Relaxed structures: P63/m Nb3Se4(10-10) on Pm-3m YPt3(110)

2 cells of Nb3Se4(10-10) on 3 of YPt3(110), with [0001] along [1-11]; the film is strained by +2.0% and −0.5% in the plane and −0.5% along its normal. The learned potential PET-MAD placed the film on the substrate, for up to three pairs of terminations. DFT then relaxed up to 6 Å on each side of the interface, with the rest of the substrate held and the rest of the film rigid, and the same atoms of each slab alone.

The interface (24 Nb, 36 Pt, 32 Se and 12 Y atoms), relaxed in r2SCAN+rVV10:
104
Lattice="4.0882 5.7816 0 -8.1764 5.7816 0 0 0 40.96" pbc="T T F"
Y -0.006 0.004 6.761
Y -4.094 5.785 6.761
Y -0.006 5.785 6.761
Pt 0.001 2.889 6.978
Pt -4.087 8.671 6.978
Pt 0.001 8.671 6.978
Pt -6.133 4.36 8.117
Pt -2.045 4.36 8.117
Pt 2.043 4.36 8.117
Pt -6.134 7.205 8.118
Pt -2.046 7.205 8.118
Pt 2.042 7.205 8.118
Pt 0 0.004 9.601
Pt -4.088 5.786 9.601
Pt 0 5.786 9.601
Y -4.09 2.893 9.709
Y -0.002 2.893 9.709
Y -4.09 8.675 9.709
Pt -6.133 4.347 11.122
Pt -2.045 4.347 11.122
Pt 2.043 4.347 11.122
Pt -6.132 7.217 11.121
Pt -2.044 7.217 11.121
Pt 2.044 7.217 11.121
Y -0.002 0.015 12.523
Y -4.097 5.784 12.513
Pt -4.089 2.914 12.611
Pt -0.016 2.912 12.591
Y 0.009 5.782 12.554
Pt -4.09 8.678 12.591
Pt -2.058 7.251 13.931
Pt -2.041 1.501 13.993
Pt 2.074 4.327 13.991
Pt -6.141 7.29 13.993
Pt -2.062 10.121 13.998
Pt -2.07 4.376 14.085
Pt -4.262 5.715 15.441
Pt -8.14 5.82 15.352
Y 0.001 2.946 15.514
Pt 0.145 5.74 15.45
Y -4.008 8.675 15.514
Y -0.09 8.648 15.554
Pt -2.044 6.653 16.53
Pt -6.1 7.333 16.709
Pt 2.205 4.487 16.806
Pt 2.076 7.189 16.765
Pt -2.171 4.07 17.008
Pt -6.237 4.662 17.032
Nb -3.989 5.658 18.237
Nb -1.98 8.251 18.417
Se -4.186 9.917 18.642
Se -6.254 7.236 19.074
Se -4.041 3.421 19.695
Se -2.008 6.177 19.886
Nb -6.195 4.891 20.134
Nb -4.03 7.849 20.218
Se 0.109 0.469 21.702
Se 2.179 3.416 21.72
Se -4.607 5.959 22.125
Se -1.39 3.703 22.215
Se 0.632 6.623 22.197
Se -2.514 8.876 22.153
Nb -3.927 3.368 22.558
Nb -1.907 6.219 22.576
Nb 0.633 2.288 23.486
Nb 2.675 5.2 23.513
Nb -6.718 5.313 23.72
Nb -4.674 8.204 23.72
Nb -2.141 4.261 24.645
Nb -0.097 7.152 24.645
Se -1.493 1.639 25.039
Se -4.679 3.889 24.992
Se 0.551 4.529 25.039
Se -2.635 6.78 24.992
Se -6.208 7.117 25.511
Se -4.164 10.008 25.511
Nb 0.064 2.694 27.008
Nb 2.109 5.585 27.008
Se -2.005 4.189 27.433
Se 0.039 7.08 27.433
Se 0.054 0.527 28.441
Se 2.098 3.417 28.441
Nb -2.016 2.025 28.866
Nb 0.028 4.916 28.866
Se -3.875 3.337 30.468
Se -1.831 6.227 30.468
Se -5.361 6.548 30.724
Se -3.317 9.439 30.724
Se -0.391 3.037 30.829
Se 1.653 5.928 30.829
Nb 0.254 0.41 31.142
Nb 2.299 3.301 31.142
Nb -3.364 5.141 32.258
Nb -1.32 8.031 32.258
Nb -2.483 2.35 32.41
Nb -0.439 5.241 32.41
Nb -6.021 7.026 33.11
Nb -3.977 9.917 33.11
Se -0.354 0.848 33.67
Se 1.69 3.739 33.67
Se -5.519 4.497 33.847
Se -3.475 7.388 33.847
Se -1.961 4.148 34.174
Se 0.083 7.039 34.174

The strained slab of P63/m Nb3Se4(10-10) alone (24 Nb and 32 Se atoms), relaxed in r2SCAN+rVV10:
56
Lattice="4.0882 5.7816 0 -8.1764 5.7816 0 0 0 28.8" pbc="T T F"
Nb -4.197 5.746 6.527
Nb -2.153 8.637 6.527
Se -6.215 7.174 6.699
Se -4.171 10.065 6.699
Se -4.093 3.505 7.783
Se -2.049 6.396 7.783
Nb -6.242 5.025 8.21
Nb -4.198 7.915 8.21
Se 0.037 0.586 9.753
Se 2.081 3.476 9.753
Se -4.651 6.067 10.208
Se -2.607 8.958 10.208
Se -1.476 3.825 10.261
Se 0.568 6.716 10.261
Nb -4.007 3.448 10.626
Nb -1.963 6.338 10.626
Nb 0.552 2.39 11.546
Nb 2.596 5.28 11.546
Nb -6.8 5.411 11.775
Nb -4.756 8.301 11.775
Nb -2.223 4.359 12.7
Nb -0.179 7.25 12.7
Se -4.761 3.986 13.047
Se -2.717 6.877 13.047
Se -1.576 1.736 13.094
Se 0.469 4.627 13.094
Se -6.29 7.215 13.566
Se -4.246 10.105 13.566
Nb -0.018 2.791 15.063
Nb 2.026 5.682 15.063
Se -2.088 4.286 15.487
Se -0.044 7.177 15.487
Se -0.028 0.624 16.495
Se 2.016 3.515 16.495
Nb -2.098 2.123 16.921
Nb -0.054 5.013 16.921
Se -3.957 3.434 18.523
Se -1.913 6.325 18.523
Se -5.443 6.646 18.779
Se -3.399 9.537 18.779
Se -0.473 3.135 18.884
Se 1.571 6.025 18.884
Nb 0.172 0.507 19.197
Nb 2.216 3.398 19.197
Nb -3.447 5.238 20.313
Nb -1.403 8.129 20.313
Nb -2.565 2.447 20.465
Nb -0.521 5.338 20.465
Nb -6.104 7.124 21.165
Nb -4.06 10.014 21.165
Se -0.436 0.945 21.725
Se 1.608 3.836 21.725
Se -5.602 4.595 21.902
Se -3.557 7.486 21.902
Se -2.043 4.246 22.229
Se 0.001 7.137 22.229

The interface (24 Nb, 36 Pt, 32 Se and 12 Y atoms), relaxed in r2SCAN+rVV10:
104
Lattice="4.0882 5.7816 0 -8.1764 5.7816 0 0 0 43.2" pbc="T T F"
Pt -6.13 6.765 7.484
Pt -2.042 6.765 7.484
Pt 2.047 6.765 7.484
Y -0.004 2.833 8.479
Y -4.092 8.615 8.479
Y -0.004 8.615 8.479
Pt -4.086 5.649 8.752
Pt 0.003 5.649 8.752
Pt -4.086 11.431 8.752
Pt -2.045 1.474 10.118
Pt -2.046 4.301 10.051
Pt 2.042 4.301 10.051
Pt -6.134 7.255 10.118
Pt -2.045 7.255 10.118
Pt -2.046 10.082 10.051
Pt -4.09 2.927 11.47
Pt -0.001 2.927 11.47
Pt -4.09 8.709 11.47
Y -0.001 0.012 11.567
Y -4.089 5.794 11.567
Y -0.001 5.794 11.567
Pt -2.044 1.445 12.971
Pt -6.132 4.336 12.971
Pt -2.044 4.336 12.971
Pt 2.044 4.336 12.971
Pt -6.132 7.227 12.971
Pt -2.044 7.227 12.971
Pt -4.086 5.771 14.425
Pt -0.037 5.766 14.415
Y -4.09 8.708 14.38
Y -0.041 8.657 14.388
Pt 0.027 0.071 14.461
Y 0.048 2.924 14.535
Pt -2.16 4.427 15.808
Pt -6.005 7.101 15.794
Pt 2.009 7.218 15.764
Pt -6.134 4.337 15.873
Pt 2.127 4.539 15.919
Pt -2.152 7.263 15.949
Y -0.146 5.749 17.228
Pt 0.158 8.53 17.316
Pt -4.225 8.72 17.26
Y -8.025 5.96 17.456
Y -4.128 5.789 17.56
Pt 1.236 2.761 17.723
Pt -1.327 2.96 17.846
Pt -1.977 9.479 18.452
Pt 2.033 4.952 18.829
Nb 1.513 7.437 19.73
Nb -0.497 4.124 19.991
Se -2.522 5.749 20.168
Se -0.629 8.787 20.357
Se 1.508 5.109 21.307
Se -0.589 2.074 21.368
Nb -0.602 6.593 21.706
Nb -2.664 3.693 21.8
Se -4.572 5.061 23.235
Se -2.533 7.92 23.222
Se -1.071 4.753 23.684
Se 0.938 7.628 23.694
Se -6.101 8.291 23.728
Se -4.022 11.157 23.747
Nb -0.47 2.099 24.106
Nb 1.624 5.038 24.105
Nb -4.058 6.86 25.027
Nb -2.015 9.729 25.018
Nb -3.234 4.087 25.25
Nb -1.19 6.978 25.25
Nb 1.343 3.036 26.176
Nb 3.387 5.926 26.176
Se -1.195 2.663 26.523
Se 0.849 5.554 26.523
Se -6.186 6.194 26.57
Se -4.142 9.085 26.57
Se -2.724 5.891 27.041
Se -0.68 8.782 27.041
Nb -4.628 7.25 28.539
Nb -2.584 10.14 28.539
Se 1.478 2.963 28.963
Se 3.522 5.854 28.963
Se -4.639 5.083 29.971
Se -2.595 7.973 29.971
Nb -6.709 6.581 30.397
Nb -4.665 9.472 30.397
Se -0.391 2.111 31.998
Se 1.653 5.002 31.998
Se -1.877 5.322 32.254
Se 0.167 8.213 32.254
Se -5.084 7.593 32.359
Se -3.04 10.484 32.359
Nb -4.439 4.966 32.672
Nb -2.394 7.857 32.672
Nb 0.119 3.915 33.788
Nb 2.163 6.806 33.788
Nb -7.176 6.906 33.94
Nb -5.132 9.797 33.94
Nb -2.538 5.8 34.641
Nb -0.494 8.691 34.641
Se -5.047 5.404 35.2
Se -3.003 8.294 35.2
Se -2.036 3.272 35.377
Se 0.008 6.162 35.377
Se 1.522 2.923 35.705
Se 3.566 5.813 35.705

The interface (24 Nb, 36 Pt, 32 Se and 12 Y atoms), relaxed in r2SCAN+rVV10:
104
Lattice="4.0882 5.7816 0 -8.1764 5.7816 0 0 0 40.96" pbc="T T F"
Y -0.006 0.004 6.741
Y -4.094 5.785 6.741
Y -0.006 5.785 6.741
Pt 0.001 2.889 6.959
Pt -4.087 8.671 6.959
Pt 0.001 8.671 6.959
Pt -6.133 4.36 8.098
Pt -2.045 4.36 8.098
Pt 2.043 4.36 8.098
Pt -6.134 7.205 8.098
Pt -2.046 7.205 8.098
Pt 2.042 7.205 8.098
Pt 0 0.004 9.581
Pt -4.088 5.786 9.581
Pt 0 5.786 9.581
Y -4.09 2.893 9.69
Y -0.002 2.893 9.69
Y -4.09 8.675 9.69
Pt -6.133 4.347 11.103
Pt -2.045 4.347 11.103
Pt 2.043 4.347 11.103
Pt -6.132 7.217 11.102
Pt -2.044 7.217 11.102
Pt 2.044 7.217 11.102
Y 0.003 0.007 12.52
Y -4.092 5.785 12.508
Y 0.004 5.785 12.522
Pt -4.072 2.89 12.598
Pt -0.01 2.895 12.587
Pt -4.094 8.678 12.573
Pt -2.031 7.261 13.93
Pt -2.039 1.464 14.03
Pt -6.118 4.339 13.992
Pt -2.055 4.345 14.008
Pt 2.043 4.342 13.95
Pt -6.141 7.273 13.994
Pt -4.11 5.782 15.33
Pt 0.014 0.026 15.364
Pt 0.023 5.77 15.383
Y -0.019 2.936 15.521
Y -4.069 8.722 15.477
Y -4.073 2.904 15.556
Pt -2.061 7.135 16.577
Pt -6.125 7.277 16.737
Pt -2.045 4.428 16.843
Pt 2.078 4.397 16.788
Pt -6.179 4.605 16.807
Pt 2.115 7.088 16.814
Se -4.289 4.269 18.597
Se -2.217 7.246 18.891
Se -3.661 10.417 18.878
Se -0.678 3.931 18.987
Se 1.239 6.875 19.092
Se -5.745 7.554 19.072
Nb -0.185 1.438 19.458
Nb 1.845 4.369 19.464
Nb -2.789 5.348 20.459
Nb -0.617 8.39 20.493
Nb -5.671 5.333 20.594
Nb -3.65 8.313 20.64
Nb 2.087 6.405 21.538
Nb -0.016 3.466 21.559
Se 0.527 0.958 21.89
Se 2.54 3.88 21.921
Se -0.626 6.091 21.944
Se -2.632 3.201 21.99
Se -4.131 6.419 22.384
Se -2.083 9.328 22.42
Nb -2.196 5.043 23.9
Nb -0.152 7.934 23.9
Se -0.096 3.59 24.324
Se 1.948 6.481 24.324
Se -4.235 4.31 25.332
Se -2.191 7.201 25.332
Nb -2.133 2.859 25.758
Nb -0.089 5.749 25.758
Se -0.213 1.51 27.255
Se 1.831 4.4 27.255
Se -1.655 4.675 27.722
Se 0.389 7.565 27.722
Se -4.836 6.927 27.774
Se -2.792 9.818 27.774
Nb -4.341 4.414 28.12
Nb -2.297 7.305 28.12
Nb 1.315 2.595 29.043
Nb 3.359 5.486 29.043
Nb -1.547 2.444 29.278
Nb 0.497 5.335 29.278
Nb -4.069 6.395 30.194
Nb -2.025 9.286 30.194
Se -3.575 3.877 30.542
Se -1.53 6.767 30.542
Se -6.754 6.127 30.593
Se -4.71 9.018 30.593
Se -0.018 3.531 31.068
Se 2.026 6.422 31.068
Nb -6.29 7.97 32.571
Nb -4.246 10.86 32.571
Se -4.143 6.447 33.006
Se -2.099 9.337 33.006
Se -0.148 1.456 34.081
Se 1.896 4.347 34.081
Nb -6.313 5.814 34.249
Nb -4.269 8.704 34.249

The strained slab of P63/m Nb3Se4(10-10) alone (24 Nb and 32 Se atoms), relaxed in r2SCAN+rVV10:
56
Lattice="4.0882 5.7816 0 -8.1764 5.7816 0 0 0 28.8" pbc="T T F"
Se -4.22 4.329 6.646
Se -2.176 7.22 6.646
Se -5.72 7.558 6.881
Se -3.676 10.448 6.881
Se -0.543 3.897 7.076
Se 1.501 6.788 7.076
Nb -0.072 1.397 7.618
Nb 1.972 4.287 7.618
Nb -2.626 5.37 8.391
Nb -0.582 8.261 8.391
Nb -5.652 5.34 8.509
Nb -3.608 8.231 8.509
Nb 0.093 3.451 9.606
Nb 2.137 6.342 9.606
Se -2.606 3.188 9.933
Se -0.562 6.079 9.933
Se 0.599 0.925 10.031
Se 2.643 3.815 10.031
Se -4.058 6.38 10.275
Se -2.014 9.271 10.275
Nb -2.2 5.062 11.879
Nb -0.156 7.953 11.879
Se -0.101 3.609 12.303
Se 1.943 6.5 12.303
Se -4.24 4.329 13.311
Se -2.196 7.22 13.311
Nb -2.137 2.878 13.737
Nb -0.093 5.768 13.737
Se -0.217 1.528 15.234
Se 1.827 4.419 15.234
Se -1.66 4.694 15.701
Se 0.384 7.584 15.701
Se -4.84 6.946 15.753
Se -2.796 9.837 15.753
Nb -4.346 4.433 16.099
Nb -2.302 7.324 16.099
Nb 1.311 2.614 17.021
Nb 3.355 5.505 17.021
Nb -1.552 2.463 17.257
Nb 0.492 5.354 17.257
Nb -4.074 6.414 18.173
Nb -2.03 9.305 18.173
Se -3.579 3.896 18.52
Se -1.535 6.786 18.52
Se -6.758 6.146 18.572
Se -4.714 9.037 18.572
Se -0.023 3.55 19.047
Se 2.021 6.441 19.047
Nb -6.294 7.989 20.55
Nb -4.25 10.879 20.55
Se -4.148 6.466 20.985
Se -2.104 9.356 20.985
Se -0.153 1.475 22.06
Se 1.892 4.366 22.06
Nb -6.318 5.832 22.228
Nb -4.274 8.723 22.228
